Relaxed surfaces of Pb2Tb2O7 (Fd-3m)

Miller indices refer to the conventional cell with roughly a = 10.7 Å. A slab's termination, or an adsorbate's site, needn't be the most stable one. Unless it was free, the lattice is the bulk crystal's, which may come from another functional.

A (110) slab (28 O, 8 Pb and 8 Tb atoms), relaxed in r2SCAN:
44
Lattice="7.5538 0 0 0 10.6826 0 0 0 22.9338" pbc="T T F"
Pb 1.888 2.913 7.471
O 0.184 1.595 7.835
O 3.592 1.595 7.835
Tb 5.665 2.37 8.001
O 4.957 9.345 8.067
O 6.374 9.345 8.067
Pb 3.78 10.634 9.346
Pb 7.551 10.634 9.346
O 5.665 3.939 9.42
O 1.888 9.716 9.443
O 1.888 3.748 9.508
O 5.665 1.071 9.665
O 5.665 6.66 9.764
O 1.888 6.509 9.872
Tb 3.793 5.406 10.016
Tb 7.538 5.406 10.016
O 0.216 1.348 11.034
O 3.561 1.348 11.034
O 3.933 9.312 11.166
O 7.398 9.312 11.166
Tb 1.888 8.005 11.414
Pb 1.888 2.649 11.476
Tb 5.665 2.663 11.52
Pb 5.665 7.99 11.458
O 0.156 3.971 11.768
O 3.621 3.971 11.768
O 3.993 6.689 11.9
O 7.338 6.689 11.9
Tb 0.016 0.064 12.918
Tb 3.761 0.064 12.918
O 5.665 1.168 13.061
O 1.888 1.319 13.17
O 1.888 6.412 13.269
O 5.665 9.089 13.426
O 5.665 4.375 13.49
O 1.888 9.281 13.513
Pb 0.003 5.293 13.588
Pb 3.774 5.293 13.588
O 1.18 4.004 14.867
O 2.597 4.004 14.867
Tb 1.888 7.712 14.933
O 3.961 6.936 15.099
O 7.369 6.936 15.099
Pb 5.665 8.254 15.463

A (110) slab with H added as an adsorbate (1 H, 28 O, 8 Pb and 8 Tb atoms, net moment 1 μB), relaxed in r2SCAN with the first 28 atoms held:
45
Lattice="7.5538 0 0 0 10.6826 0 0 0 22.9338" pbc="T T F"
Pb 1.888 2.913 6.221
O 0.184 1.595 6.585
O 3.592 1.595 6.585
Tb 5.665 2.37 6.751
O 4.957 9.345 6.817
O 6.374 9.345 6.817
Pb 3.78 10.634 8.096
Pb 7.551 10.634 8.096
O 5.665 3.939 8.17
O 1.888 9.716 8.193
O 1.888 3.748 8.258
O 5.665 1.071 8.415
O 5.665 6.66 8.514
O 1.888 6.509 8.622
Tb 3.793 5.406 8.766
Tb 7.538 5.406 8.766
O 0.216 1.348 9.784
O 3.561 1.348 9.784
O 3.933 9.312 9.916
O 7.398 9.312 9.916
Pb 1.888 2.649 10.226
Tb 1.888 8.005 10.164
Pb 5.665 7.99 10.208
Tb 5.665 2.663 10.27
O 0.156 3.971 10.518
O 3.621 3.971 10.518
O 3.993 6.689 10.65
O 7.338 6.689 10.65
Tb 3.78 0.034 11.662
Tb 7.537 0.053 11.664
O 5.648 1.159 11.814
O 1.887 1.43 12.047
O 1.858 6.355 12.093
O 5.727 4.232 12.178
O 5.655 9.131 12.163
O 1.846 9.317 12.218
Pb 3.834 5.301 12.43
Pb 7.514 5.292 12.355
H 2.031 2.644 12.945
O 2.222 3.547 13.415
Tb 1.791 7.76 13.685
O 0.942 4.017 13.84
O 7.259 6.918 13.837
O 3.847 7.231 14.048
Pb 5.661 8.368 14.263

A (110) slab with H added as an adsorbate (1 H, 28 O, 8 Pb and 8 Tb atoms), relaxed in r2SCAN with the first 28 atoms held:
45
Lattice="7.5538 0 0 0 10.6826 0 0 0 22.9338" pbc="T T F"
Pb 1.888 2.913 6.221
O 0.184 1.595 6.585
O 3.592 1.595 6.585
Tb 5.665 2.37 6.751
O 4.957 9.345 6.817
O 6.374 9.345 6.817
Pb 3.78 10.634 8.096
Pb 7.551 10.634 8.096
O 5.665 3.939 8.17
O 1.888 9.716 8.193
O 1.888 3.748 8.258
O 5.665 1.071 8.415
O 5.665 6.66 8.514
O 1.888 6.509 8.622
Tb 3.793 5.406 8.766
Tb 7.538 5.406 8.766
O 0.216 1.348 9.784
O 3.561 1.348 9.784
O 3.933 9.312 9.916
O 7.398 9.312 9.916
Pb 1.888 2.649 10.226
Tb 1.888 8.005 10.164
Pb 5.665 7.99 10.208
Tb 5.665 2.663 10.27
O 0.156 3.971 10.518
O 3.621 3.971 10.518
O 3.993 6.689 10.65
O 7.338 6.689 10.65
Tb 3.841 10.671 11.671
Tb 7.495 10.661 11.678
O 5.676 1.167 11.826
O 1.91 6.439 11.998
O 1.894 1.458 12.226
O 5.581 4.261 12.22
O 5.648 9.176 12.179
O 1.907 9.35 12.238
Pb 3.783 5.307 12.34
Pb 7.487 5.307 12.444
H 1.993 2.203 12.858
O 2.468 3.929 13.478
Tb 1.897 7.696 13.673
O 3.993 6.909 13.872
O 7.359 7.208 13.946
O 1.454 4.673 14.083
Pb 5.59 8.349 14.293

A (110) slab with H added as an adsorbate (1 H, 28 O, 8 Pb and 8 Tb atoms, net moment 1 μB), relaxed in r2SCAN with the first 28 atoms held:
45
Lattice="7.5538 0 0 0 10.6826 0 0 0 22.9338" pbc="T T F"
Pb 1.888 2.913 6.221
O 0.184 1.595 6.585
O 3.592 1.595 6.585
Tb 5.665 2.37 6.751
O 4.957 9.345 6.817
O 6.374 9.345 6.817
Pb 3.78 10.634 8.096
Pb 7.551 10.634 8.096
O 5.665 3.939 8.17
O 1.888 9.716 8.193
O 1.888 3.748 8.258
O 5.665 1.071 8.415
O 5.665 6.66 8.514
O 1.888 6.509 8.622
Tb 3.793 5.406 8.766
Tb 7.538 5.406 8.766
O 0.216 1.348 9.784
O 3.561 1.348 9.784
O 3.933 9.312 9.916
O 7.398 9.312 9.916
Pb 1.888 2.649 10.226
Tb 1.888 8.005 10.164
Pb 5.665 7.99 10.208
Tb 5.665 2.663 10.27
O 0.156 3.971 10.518
O 3.621 3.971 10.518
O 3.993 6.689 10.65
O 7.338 6.689 10.65
Tb 7.501 10.627 11.69
Tb 3.871 10.662 11.669
O 5.706 1.171 11.83
O 1.975 6.443 12.072
O 5.669 9.199 12.123
O 1.907 1.521 12.232
O 5.51 4.185 12.169
O 1.966 9.393 12.183
Pb 3.859 5.377 12.354
Pb 7.477 5.287 12.506
H 1.943 2.151 12.966
Tb 2.021 7.759 13.715
O 4.197 6.996 13.796
O 2.664 4.393 14.125
O 7.507 7.671 14.132
Pb 5.62 8.553 14.321
O 1.997 5.344 14.719

A (110) slab with H added as an adsorbate (1 H, 28 O, 8 Pb and 8 Tb atoms, net moment 1 μB), relaxed in r2SCAN with the first 28 atoms held:
45
Lattice="7.5538 0 0 0 10.6826 0 0 0 22.9338" pbc="T T F"
Pb 1.888 2.913 6.221
O 0.184 1.595 6.585
O 3.592 1.595 6.585
Tb 5.665 2.37 6.751
O 4.957 9.345 6.817
O 6.374 9.345 6.817
Pb 3.78 10.634 8.096
Pb 7.551 10.634 8.096
O 5.665 3.939 8.17
O 1.888 9.716 8.193
O 1.888 3.748 8.258
O 5.665 1.071 8.415
O 5.665 6.66 8.514
O 1.888 6.509 8.622
Tb 3.793 5.406 8.766
Tb 7.538 5.406 8.766
O 0.216 1.348 9.784
O 3.561 1.348 9.784
O 3.933 9.312 9.916
O 7.398 9.312 9.916
Pb 1.888 2.649 10.226
Tb 1.888 8.005 10.164
Pb 5.665 7.99 10.208
Tb 5.665 2.663 10.27
O 0.156 3.971 10.518
O 3.621 3.971 10.518
O 3.993 6.689 10.65
O 7.338 6.689 10.65
Tb 0.023 0.056 11.664
Tb 3.766 0.062 11.666
O 5.678 1.166 11.817
O 1.89 1.372 11.963
O 1.924 6.383 12.036
O 5.591 4.263 12.218
O 5.662 9.12 12.152
O 1.923 9.286 12.247
Pb 3.808 5.315 12.324
Pb 7.518 5.3 12.402
Tb 1.949 7.699 13.701
O 2.536 4.211 13.781
O 4.076 6.92 13.84
O 7.411 7.163 13.947
Pb 5.662 8.376 14.22
O 2.12 5.211 14.752
H 2.912 5.258 15.304

A (110) slab (28 O, 8 Pb and 8 Tb atoms), relaxed in r2SCAN with the first 28 atoms held:
44
Lattice="7.5538 0 0 0 10.6826 0 0 0 22.9338" pbc="T T F"
Pb 1.888 2.913 6.221
O 0.184 1.595 6.585
O 3.592 1.595 6.585
Tb 5.665 2.37 6.751
O 4.957 9.345 6.817
O 6.374 9.345 6.817
Pb 3.78 10.634 8.096
Pb 7.551 10.634 8.096
O 5.665 3.939 8.17
O 1.888 9.716 8.193
O 1.888 3.748 8.258
O 5.665 1.071 8.415
O 5.665 6.66 8.514
O 1.888 6.509 8.622
Tb 3.793 5.406 8.766
Tb 7.538 5.406 8.766
O 0.216 1.348 9.784
O 3.561 1.348 9.784
O 3.933 9.312 9.916
O 7.398 9.312 9.916
Pb 1.888 2.649 10.226
Tb 1.888 8.005 10.164
Pb 5.665 7.99 10.208
Tb 5.665 2.663 10.27
O 0.156 3.971 10.518
O 3.621 3.971 10.518
O 3.993 6.689 10.65
O 7.338 6.689 10.65
Tb 0.012 0.05 11.67
Tb 3.755 0.052 11.672
O 5.662 1.167 11.815
O 1.875 1.336 11.941
O 1.882 6.4 11.94
O 5.67 4.338 12.225
O 5.63 9.106 12.163
Pb 3.79 5.304 12.328
Pb 7.522 5.322 12.342
O 1.875 9.259 12.279
O 2.469 4.056 13.551
Tb 1.832 7.62 13.674
O 7.266 6.999 13.804
O 3.932 6.915 13.857
O 1.398 4.822 13.987
Pb 5.587 8.296 14.211

A (110) slab with H added as an adsorbate (1 H, 28 O, 8 Pb and 8 Tb atoms, net moment 1 μB), relaxed in HSE06+D4 with the first 28 atoms held:
45
Lattice="7.5538 0 0 0 10.6826 0 0 0 22.9338" pbc="T T F"
Pb 1.888 2.913 6.221
O 0.184 1.595 6.585
O 3.592 1.595 6.585
Tb 5.665 2.37 6.751
O 4.957 9.345 6.817
O 6.374 9.345 6.817
Pb 3.78 10.634 8.096
Pb 7.551 10.634 8.096
O 5.665 3.939 8.17
O 1.888 9.716 8.193
O 1.888 3.748 8.258
O 5.665 1.071 8.415
O 5.665 6.66 8.514
O 1.888 6.509 8.622
Tb 3.793 5.406 8.766
Tb 7.538 5.406 8.766
O 0.216 1.348 9.784
O 3.561 1.348 9.784
O 3.933 9.312 9.916
O 7.398 9.312 9.916
Pb 1.888 2.649 10.226
Tb 1.888 8.005 10.164
Pb 5.665 7.99 10.208
Tb 5.665 2.663 10.27
O 0.156 3.971 10.518
O 3.621 3.971 10.518
O 3.993 6.689 10.65
O 7.338 6.689 10.65
Tb 7.496 10.627 11.67
Tb 3.872 10.66 11.65
O 5.704 1.155 11.81
O 1.983 6.416 12.056
O 5.667 9.18 12.097
O 1.909 1.531 12.197
O 5.5 4.204 12.153
O 1.968 9.382 12.177
Pb 3.858 5.375 12.32
Pb 7.47 5.272 12.483
H 1.97 2.155 12.932
Tb 2.018 7.738 13.677
O 4.19 6.956 13.764
O 2.657 4.253 13.938
O 7.519 7.653 14.111
Pb 5.624 8.503 14.286
O 2.006 5.128 14.641

A (110) slab (28 O, 8 Pb and 8 Tb atoms), relaxed in HSE06+D4 with the first 28 atoms held:
44
Lattice="7.5538 0 0 0 10.6826 0 0 0 22.9338" pbc="T T F"
Pb 1.888 2.913 6.221
O 0.184 1.595 6.585
O 3.592 1.595 6.585
Tb 5.665 2.37 6.751
O 4.957 9.345 6.817
O 6.374 9.345 6.817
Pb 3.78 10.634 8.096
Pb 7.551 10.634 8.096
O 5.665 3.939 8.17
O 1.888 9.716 8.193
O 1.888 3.748 8.258
O 5.665 1.071 8.415
O 5.665 6.66 8.514
O 1.888 6.509 8.622
Tb 3.793 5.406 8.766
Tb 7.538 5.406 8.766
O 0.216 1.348 9.784
O 3.561 1.348 9.784
O 3.933 9.312 9.916
O 7.398 9.312 9.916
Pb 1.888 2.649 10.226
Tb 1.888 8.005 10.164
Pb 5.665 7.99 10.208
Tb 5.665 2.663 10.27
O 0.156 3.971 10.518
O 3.621 3.971 10.518
O 3.993 6.689 10.65
O 7.338 6.689 10.65
Tb 0.016 0.053 11.649
Tb 3.753 0.055 11.651
O 5.663 1.155 11.796
O 1.874 1.332 11.902
O 1.879 6.404 11.908
O 5.626 9.077 12.136
O 5.668 4.395 12.21
Pb 3.776 5.303 12.289
Pb 7.525 5.323 12.3
O 1.877 9.259 12.265
O 2.439 4.01 13.362
Tb 1.833 7.607 13.63
O 3.926 6.877 13.809
O 7.273 6.976 13.754
O 1.36 4.735 13.871
Pb 5.585 8.245 14.167

A (110) slab with OH added as an adsorbate (1 H, 29 O, 8 Pb and 8 Tb atoms, net moment 1 μB), relaxed in r2SCAN with the first 28 atoms held:
46
Lattice="7.5538 0 0 0 10.6826 0 0 0 22.9338" pbc="T T F"
Pb 1.888 2.913 6.221
O 0.184 1.595 6.585
O 3.592 1.595 6.585
Tb 5.665 2.37 6.751
O 4.957 9.345 6.817
O 6.374 9.345 6.817
Pb 3.78 10.634 8.096
Pb 7.551 10.634 8.096
O 5.665 3.939 8.17
O 1.888 9.716 8.193
O 1.888 3.748 8.258
O 5.665 1.071 8.415
O 5.665 6.66 8.514
O 1.888 6.509 8.622
Tb 3.793 5.406 8.766
Tb 7.538 5.406 8.766
O 0.216 1.348 9.784
O 3.561 1.348 9.784
O 3.933 9.312 9.916
O 7.398 9.312 9.916
Pb 1.888 2.649 10.226
Tb 1.888 8.005 10.164
Pb 5.665 7.99 10.208
Tb 5.665 2.663 10.27
O 0.156 3.971 10.518
O 3.621 3.971 10.518
O 3.993 6.689 10.65
O 7.338 6.689 10.65
Tb 0.027 0.042 11.682
Tb 3.747 0.041 11.685
O 5.664 1.156 11.8
O 1.888 1.362 11.945
O 1.89 6.23 12.06
O 1.885 9.241 12.136
O 5.664 9.061 12.19
O 5.668 4.34 12.272
Pb 3.799 5.32 12.313
Pb 7.533 5.327 12.319
O 1.245 3.827 13.728
O 2.536 3.827 13.728
O 3.961 6.848 13.82
O 7.379 6.856 13.831
Tb 1.899 7.832 13.803
Pb 5.662 8.191 14.248
O 2.015 9.224 15.346
H 2.068 9.827 16.084

A (110) slab with OH added as an adsorbate (1 H, 29 O, 8 Pb and 8 Tb atoms, net moment 1 μB), relaxed in HSE06+D4 with the first 28 atoms held:
46
Lattice="7.5538 0 0 0 10.6826 0 0 0 22.9338" pbc="T T F"
Pb 1.888 2.913 6.221
O 0.184 1.595 6.585
O 3.592 1.595 6.585
Tb 5.665 2.37 6.751
O 4.957 9.345 6.817
O 6.374 9.345 6.817
Pb 3.78 10.634 8.096
Pb 7.551 10.634 8.096
O 5.665 3.939 8.17
O 1.888 9.716 8.193
O 1.888 3.748 8.258
O 5.665 1.071 8.415
O 5.665 6.66 8.514
O 1.888 6.509 8.622
Tb 3.793 5.406 8.766
Tb 7.538 5.406 8.766
O 0.216 1.348 9.784
O 3.561 1.348 9.784
O 3.933 9.312 9.916
O 7.398 9.312 9.916
Pb 1.888 2.649 10.226
Tb 1.888 8.005 10.164
Pb 5.665 7.99 10.208
Tb 5.665 2.663 10.27
O 0.156 3.971 10.518
O 3.621 3.971 10.518
O 3.993 6.689 10.65
O 7.338 6.689 10.65
Tb 0.029 0.043 11.662
Tb 3.746 0.043 11.665
O 5.665 1.145 11.78
O 1.888 1.364 11.913
O 1.891 6.203 12.032
O 1.886 9.237 12.117
O 5.663 9.036 12.163
O 5.668 4.381 12.253
Pb 3.797 5.319 12.278
Pb 7.536 5.326 12.283
O 1.248 3.837 13.653
O 2.53 3.835 13.651
O 3.959 6.822 13.771
O 7.381 6.833 13.779
Tb 1.899 7.808 13.76
Pb 5.661 8.15 14.209
O 2.015 9.187 15.305
H 2.063 9.786 16.043

A (110) slab (42 O, 12 Pb and 12 Tb atoms), relaxed in r2SCAN+rVV10:
66
Lattice="7.537 0 0 0 10.6589 0 0 0 27.0984" pbc="T T F"
O 0.032 1.227 7.806
O 3.737 1.227 7.806
Pb 1.884 2.332 7.909
Tb 5.653 2.61 8.121
O 0.291 3.852 8.144
O 3.477 3.852 8.144
O 5.653 4.579 9.41
Pb 0.104 5.224 9.747
Pb 3.665 5.224 9.747
O 1.884 6.349 9.693
O 5.653 9.314 9.728
Tb 0.004 0.036 9.888
Tb 3.765 0.036 9.888
O 5.653 1.523 9.918
O 1.884 1.658 9.884
O 1.884 9.53 9.966
O 3.989 6.65 11.323
O 7.317 6.65 11.323
O 0.14 3.978 11.467
O 3.628 3.978 11.467
Pb 5.653 8.033 11.472
Tb 1.884 8.05 11.586
Pb 1.884 2.681 11.718
Tb 5.653 2.622 11.82
O 0.209 1.329 11.935
O 3.559 1.329 11.935
O 3.965 9.271 11.901
O 7.341 9.271 11.901
O 5.653 1.036 13.549
O 1.884 3.776 13.549
O 5.653 4.079 13.549
Tb 3.811 5.457 13.549
Tb 7.495 5.457 13.549
O 1.884 6.678 13.549
O 5.653 7.032 13.549
O 1.884 9.592 13.549
Pb 0.008 10.592 13.549
Pb 3.761 10.592 13.549
O 0.209 1.329 15.163
O 3.559 1.329 15.163
O 3.965 9.271 15.197
O 7.341 9.271 15.197
Tb 5.653 2.622 15.278
Pb 1.884 2.681 15.38
Tb 1.884 8.05 15.512
O 0.14 3.978 15.632
O 3.628 3.978 15.632
Pb 5.653 8.033 15.626
O 3.989 6.65 15.775
O 7.317 6.65 15.775
O 1.884 9.53 17.133
Tb 0.004 0.036 17.21
Tb 3.765 0.036 17.21
O 5.653 1.523 17.18
O 1.884 1.658 17.214
Pb 0.104 5.224 17.352
Pb 3.665 5.224 17.352
O 1.884 6.349 17.406
O 5.653 9.314 17.371
O 5.653 4.579 17.689
Tb 5.653 2.61 18.977
O 0.291 3.852 18.955
O 3.477 3.852 18.955
Pb 1.884 2.332 19.189
O 0.032 1.227 19.293
O 3.737 1.227 19.293

A (211) slab (70 O, 20 Pb and 20 Tb atoms), relaxed in r2SCAN+rVV10:
110
Lattice="7.537 0 0 0 18.4618 0 0 0 26.2587" pbc="T T F"
O 3.669 15.454 7.428
Pb 7.155 18.222 7.365
O 0.157 16.09 7.638
O 4.906 7.536 7.759
Tb 3.594 9.266 8.003
O 1.546 12.246 7.953
O 2.725 11.453 8.063
Pb 1.937 15.239 8.453
O 5.551 17.543 8.582
O 5.671 3.838 8.737
Tb 5.589 15.335 8.678
Pb 5.522 5.879 8.764
O 2.113 8.272 8.998
O 5.747 12.762 8.999
O 1.789 3.96 9.126
O 0.178 0.771 9.39
Tb 1.792 6.112 9.385
O 0.346 14.346 9.637
O 3.57 0.877 9.663
O 4.325 10.08 9.822
Pb 0.169 12.213 9.757
O 3.512 14.351 9.838
Pb 3.86 12.28 9.854
Tb 7.522 2.935 9.977
Tb 3.691 3.055 10.034
O 7.168 6.216 10.019
O 3.907 5.695 10.085
O 7.375 10.091 10.126
O 1.898 16.334 10.382
Pb 1.896 18.435 10.568
Tb 5.523 18.394 10.59
O 2.031 11.501 10.807
O 5.682 16.024 10.821
O 5.628 2.256 11.023
Tb 1.822 9.234 11.126
Pb 5.765 9.258 11.167
O 1.767 2.028 11.321
O 1.847 6.667 11.528
Tb 0.094 15.351 11.75
O 4.019 8.28 11.864
O 4.086 12.765 11.914
O 7.448 12.847 11.853
Tb 3.809 15.321 11.872
O 0.2 17.848 11.863
O 3.555 17.733 11.98
O 0.148 4.061 12.084
O 7.405 8.309 12.141
O 3.529 4.027 12.178
Pb 3.78 6.182 12.283
Pb 7.486 6.187 12.364
O 5.624 5.517 12.986
O 5.672 10.153 13.048
O 1.94 14.637 12.99
Pb 1.813 3.077 13.129
Tb 5.608 3.077 13.129
Tb 1.985 12.308 13.129
Pb 5.801 12.308 13.129
O 5.672 14.462 13.211
O 5.624 0.637 13.273
O 1.94 9.978 13.268
Pb 7.486 18.429 13.895
Pb 3.78 18.434 13.975
O 3.529 2.126 14.081
O 7.405 16.307 14.117
O 0.148 2.093 14.175
O 3.555 6.882 14.279
O 4.086 11.851 14.345
O 0.2 6.767 14.396
Tb 3.809 9.294 14.387
O 7.448 11.769 14.406
O 4.019 16.336 14.395
Tb 0.094 9.264 14.508
O 1.847 17.949 14.731
O 1.767 4.126 14.938
Tb 1.822 15.382 15.133
Pb 5.765 15.358 15.092
O 5.628 3.898 15.236
O 5.682 8.592 15.438
O 2.031 13.115 15.452
Pb 1.896 6.18 15.691
Tb 5.523 6.222 15.668
O 1.898 8.281 15.877
O 7.375 14.525 16.132
O 3.907 0.458 16.173
Tb 3.691 3.099 16.224
O 7.168 18.4 16.24
Tb 7.522 3.219 16.282
O 3.512 10.265 16.421
Pb 3.86 12.336 16.404
O 4.325 14.536 16.436
Pb 0.169 12.403 16.502
O 3.57 5.277 16.596
O 0.346 10.269 16.621
Tb 1.792 0.042 16.873
O 0.178 5.383 16.869
O 1.789 2.194 17.133
O 5.747 11.853 17.26
O 2.113 16.344 17.261
Pb 5.522 0.275 17.495
O 5.671 2.316 17.522
Tb 5.589 9.28 17.581
O 5.551 7.073 17.677
Pb 1.937 9.377 17.806
O 2.725 13.163 18.195
O 1.546 12.369 18.305
Tb 3.594 15.35 18.255
O 4.906 17.08 18.5
O 0.157 8.526 18.621
O 3.669 9.162 18.83
Pb 7.155 6.393 18.893

A (331) slab (70 O, 20 Pb and 20 Tb atoms), relaxed in r2SCAN+rVV10 with the first 42 atoms held:
110
Lattice="7.537 0 0 3.7685 16.4265 0 0 0 27.2632" pbc="T T F"
O 1.884 7.065 11.492
Pb 3.769 6.052 11.731
Pb 7.537 6.052 11.731
Tb 5.653 14.265 11.731
Pb 9.421 14.265 11.731
O 5.653 5.039 11.969
O 3.562 13.016 12.237
O 7.743 13.016 12.237
O 5.653 2.161 12.648
O 1.884 2.446 12.581
O 3.975 10.422 12.849
O 7.331 10.422 12.849
Tb 3.769 0.865 12.953
Tb 7.537 0.865 12.953
Pb 5.653 9.078 12.953
Tb 9.421 9.078 12.953
O 3.975 7.734 13.058
O 7.331 7.734 13.058
O 9.421 15.71 13.326
O 5.653 15.994 13.259
O 3.562 5.14 13.669
O 7.743 5.14 13.669
O 5.653 13.116 13.937
Pb 1.884 3.89 14.176
Tb 5.653 3.89 14.176
Pb 3.769 12.104 14.176
Pb 7.537 12.104 14.176
O 9.421 11.091 14.415
O 3.562 2.641 14.683
O 7.743 2.641 14.683
O 5.653 8.497 15.026
O 1.884 8.213 15.093
O 3.975 0.047 15.294
O 7.331 0.047 15.294
Tb 3.769 6.916 15.399
Tb 7.537 6.916 15.399
Tb 5.653 15.13 15.399
Pb 9.421 15.13 15.399
O 3.562 13.786 15.503
O 7.743 13.786 15.503
O 5.653 5.62 15.704
O 1.884 5.335 15.771
O 5.653 6.677 7.65
O 1.884 6.489 8.003
O 3.498 14.713 7.983
O 7.807 14.713 7.983
O 3.736 12.126 8.124
O 7.569 12.126 8.124
Pb 9.421 13.18 8.09
Tb 3.776 5.316 8.342
Tb 7.53 5.316 8.342
Tb 5.653 13.418 8.255
O 1.884 3.731 8.354
O 5.653 4.082 8.541
O 3.793 9.459 8.84
O 7.513 9.459 8.84
O 5.653 1.001 8.976
Pb 5.653 8.34 9.001
Pb 7.629 16.357 9.276
Pb 11.213 16.357 9.276
Tb 1.884 8.214 9.363
O 5.653 15.485 9.382
O 4.059 7.003 9.856
O 7.247 7.003 9.856
O 5.653 12.587 10.219
O 9.421 12.758 10.152
Pb 1.884 2.991 10.348
Tb 5.653 3.044 10.45
Tb 3.768 11.15 10.43
Tb 7.538 11.15 10.43
O 3.56 1.634 10.516
O 7.745 1.634 10.516
O 3.557 4.342 10.474
O 7.749 4.342 10.474
O 5.653 9.654 10.821
O 9.421 9.974 10.902
O 3.578 15.496 11.211
O 7.727 15.496 11.211
O 3.987 11.107 16.045
O 7.318 11.107 16.045
O 5.653 2.784 16.423
Tb 9.421 10.083 16.487
Pb 3.801 1.677 16.703
Pb 7.504 1.677 16.703
Pb 5.653 9.983 16.78
O 1.884 0.703 16.923
O 3.852 8.749 17.305
O 7.453 8.749 17.305
O 5.653 14.251 17.412
O 9.421 14.414 17.402
Tb 5.653 4.718 17.702
O 3.598 6.063 17.717
O 7.708 6.063 17.717
Pb 1.884 4.723 17.764
Tb 3.753 12.907 17.773
Tb 7.552 12.907 17.773
O 3.557 3.465 17.923
O 7.748 3.465 17.922
O 9.421 11.686 17.962
O 5.653 11.521 18.244
O 4.061 0.527 18.492
O 7.245 0.527 18.492
Tb 5.653 15.781 18.86
Pb 3.788 7.655 19.133
Pb 7.518 7.655 19.134
Pb 9.421 15.597 19.121
O 5.653 6.639 19.472
O 3.738 14.508 19.503
O 7.568 14.508 19.503
O 1.885 7.55 20.008

A (110) slab (70 O, 20 Pb and 20 Tb atoms), relaxed in r2SCAN+rVV10 with the first 34 atoms held:
110
Lattice="7.537 0 0 0 10.6589 0 0 0 34.6354" pbc="T T F"
O 0.206 1.332 15.227
O 3.562 1.332 15.227
O 3.975 9.327 15.227
O 7.331 9.327 15.227
Pb 1.884 2.665 15.433
Tb 5.653 2.665 15.433
Tb 1.884 7.994 15.433
Pb 5.653 7.994 15.433
O 0.206 3.997 15.64
O 3.562 3.997 15.64
O 3.975 6.662 15.64
O 7.331 6.662 15.64
Tb 0 0 17.318
Tb 3.769 0 17.318
O 5.653 1.332 17.318
O 1.884 1.624 17.318
O 5.653 4.289 17.318
Pb 0 5.329 17.318
Pb 3.769 5.329 17.318
O 1.884 6.37 17.318
O 5.653 9.035 17.318
O 1.884 9.327 17.318
O 0.206 3.997 18.996
O 3.562 3.997 18.996
O 3.975 6.662 18.996
O 7.331 6.662 18.996
Pb 1.884 2.665 19.202
Tb 5.653 2.665 19.202
Tb 1.884 7.994 19.202
Pb 5.653 7.994 19.202
O 0.206 1.332 19.408
O 3.562 1.332 19.408
O 3.975 9.327 19.408
O 7.331 9.327 19.408
O 0.031 1.225 7.823
O 3.737 1.225 7.823
Pb 1.884 2.327 7.911
Tb 5.653 2.643 8.126
O 0.3 3.838 8.152
O 3.468 3.838 8.152
O 5.653 4.746 9.198
Pb 0.095 5.251 9.719
Pb 3.674 5.251 9.719
O 1.884 6.359 9.669
O 5.653 9.368 9.722
Tb 0.002 0.072 9.904
Tb 3.766 0.072 9.904
O 5.653 1.587 9.942
O 1.884 1.681 9.901
O 1.884 9.564 9.974
O 3.978 6.686 11.284
O 7.328 6.686 11.284
O 0.093 3.997 11.449
O 3.676 3.997 11.449
Pb 5.653 8.058 11.432
Tb 1.884 8.064 11.565
Pb 1.884 2.721 11.709
Tb 5.653 2.597 11.9
O 3.971 9.294 11.925
O 7.334 9.294 11.925
O 0.214 1.356 11.961
O 3.555 1.356 11.961
O 1.884 3.77 13.534
Tb 3.792 5.412 13.529
Tb 7.513 5.412 13.529
O 1.884 6.68 13.524
O 5.653 7.014 13.456
O 5.653 1.033 13.602
O 5.653 4.055 13.626
O 1.884 9.603 13.577
Pb 0.013 10.629 13.571
Pb 3.756 10.629 13.571
O 5.653 1.033 21.034
O 5.653 4.055 21.01
O 1.884 3.77 21.101
Tb 3.792 5.412 21.106
Tb 7.513 5.412 21.106
O 1.884 6.68 21.112
O 1.884 9.603 21.058
Pb 0.013 10.629 21.064
Pb 3.756 10.629 21.064
O 5.653 7.014 21.179
O 0.214 1.356 22.674
O 3.555 1.356 22.674
Tb 5.653 2.597 22.735
O 3.971 9.294 22.71
O 7.334 9.294 22.71
Pb 1.884 2.721 22.927
Tb 1.884 8.064 23.071
O 0.093 3.997 23.186
O 3.676 3.997 23.186
Pb 5.653 8.058 23.204
O 3.978 6.686 23.351
O 7.328 6.686 23.351
Tb 0.002 0.072 24.731
Tb 3.766 0.072 24.731
O 5.653 1.587 24.693
O 1.884 1.681 24.734
O 1.884 9.564 24.661
Pb 0.095 5.251 24.917
Pb 3.674 5.251 24.917
O 5.653 9.368 24.913
O 1.884 6.359 24.967
O 5.653 4.746 25.437
Tb 5.653 2.643 26.51
O 0.3 3.838 26.483
O 3.468 3.838 26.483
Pb 1.884 2.327 26.725
O 0.031 1.225 26.812
O 3.737 1.225 26.812
